Relaxed surfaces of Th3Cu2S7 (P63)

Miller indices refer to the conventional cell with roughly a = 9.9 Å, c = 6.0 Å. A slab's termination, or an adsorbate's site, needn't be the most stable one. Unless it was free, the lattice is the bulk crystal's, which may come from another functional.

A (10-10) slab (8 Cu, 28 S and 12 Th atoms), relaxed in r2SCAN:
48
Lattice="5.827 0 0 0 9.9937 0 0 0 32.9297" pbc="T T F"
S 2.677 4.762 8.488
Cu 5.784 9.91 8.538
S 4.803 7.925 8.745
S 4.741 1.805 9.01
Th 1.524 7.027 9.389
S 1.874 9.845 9.736
Th 1.415 2.698 9.85
Cu 3.657 4.975 10.601
S 0.127 5.036 10.78
Th 4.383 9.663 11.093
S 3.052 6.979 11.603
S 2.99 3.285 11.995
S 0.097 1.703 12.277
S 0.106 8.028 12.7
Th 1.509 5.375 13.198
S 3.121 0.013 13.604
Cu 0.847 9.987 13.593
S 4.538 5.232 14.262
Th 4.441 2.339 14.47
Th 4.455 8.062 15.133
S 1.625 3.198 15.172
S 1.621 7.03 15.562
S 0.087 0.286 15.724
Cu 1.68 5 16.466
Cu 4.594 4.993 16.464
S 3 9.708 17.206
S 4.534 2.964 17.367
Th 1.541 1.931 17.797
S 4.539 6.796 17.758
Th 1.527 7.654 18.459
S 1.625 4.762 18.668
Cu 3.76 0.007 19.336
S 0.208 9.981 19.325
Th 4.423 4.618 19.732
S 3.019 1.966 20.23
S 3.01 8.291 20.653
S 0.077 6.709 20.935
S 0.139 3.015 21.327
Th 1.469 0.331 21.837
S 3.04 4.958 22.15
Cu 0.744 5.019 22.329
Th 4.329 7.296 23.08
S 4.788 0.149 23.193
Th 4.437 2.967 23.541
S 1.828 8.189 23.919
S 1.889 2.069 24.185
Cu 2.87 0.083 24.392
S 5.591 5.231 24.442

A (10-11) slab (12 Cu, 42 S and 18 Th atoms), relaxed in r2SCAN with the first 26 atoms held:
72
Lattice="9.9937 0 0 4.9969 10.4336 0 0 0 29.5217" pbc="T T F"
S 6.698 1.406 12.044
S 11.78 8.467 12.644
Th 10.41 2.961 12.731
S 7.96 8.111 12.883
S 9.994 0.18 13.025
Cu 9.994 7.406 13.425
S 4.997 4.201 13.831
Th 3.065 6.256 14.025
Th 7.345 5.658 14.428
Th 7.646 0.186 14.6
S 4.749 0.398 14.564
S 8.292 2.831 14.597
S 10.241 5.545 14.611
S 1.995 2.41 14.881
S 5.29 7.526 14.949
Th 6.929 10.022 15.002
Cu 9.994 9.033 15.842
Cu 9.994 2.161 15.967
Th 4.581 2.882 16.297
S 12.027 8.265 16.292
S 8.208 7.909 16.532
S 14.697 10.399 16.527
S 3.002 5.082 16.594
Cu 4.997 6.181 16.773
S 6.698 4.66 16.878
S 6.783 1.288 17.477
S 12.087 5.172 7.941
S 5.003 7.419 8.012
S 7.906 4.825 8.109
Th 5.238 10.04 8.154
Cu 10.057 4.378 8.422
S 4.956 1.117 8.86
S 10.204 2.214 9.243
Th 3.002 3.017 9.401
Th 7.233 2.587 9.648
S 13.083 9.967 9.595
S 9.856 7.694 9.74
Th 12.682 7.16 9.829
S 7 9.595 9.94
Th 7.041 6.71 10.037
S 5.208 4.363 10.108
Cu 9.995 5.809 10.924
Cu 4.937 9.396 11.104
S 11.995 4.965 11.459
Th 9.648 10.018 11.528
S 8.236 4.634 11.617
S 4.773 7.185 11.609
S 2.969 1.78 11.8
Cu 4.974 2.939 11.958
S 2.972 0.921 17.633
Th 10.39 6.28 17.693
S 10.046 3.44 17.848
Cu 4.987 0.193 18.217
S 5.072 7.598 18.571
Th 12.964 9.589 19.045
S 10.297 8.69 19.279
Th 7.742 3.268 19.467
S 8.216 6.052 19.547
S 4.824 3.683 19.571
Th 7.516 8.975 19.598
S 0.324 0.339 19.848
S 12.014 5.58 19.844
Th 1.919 2.667 19.92
Cu 5.049 1.691 20.579
Cu 9.972 5.279 20.656
Th 4.625 6.294 20.822
S 7.119 1.063 20.884
S 3.24 0.693 21.274
S 9.739 3.254 21.466
S 13.018 8.264 21.518
Cu 4.992 9.292 21.479
S 6.607 7.815 21.912
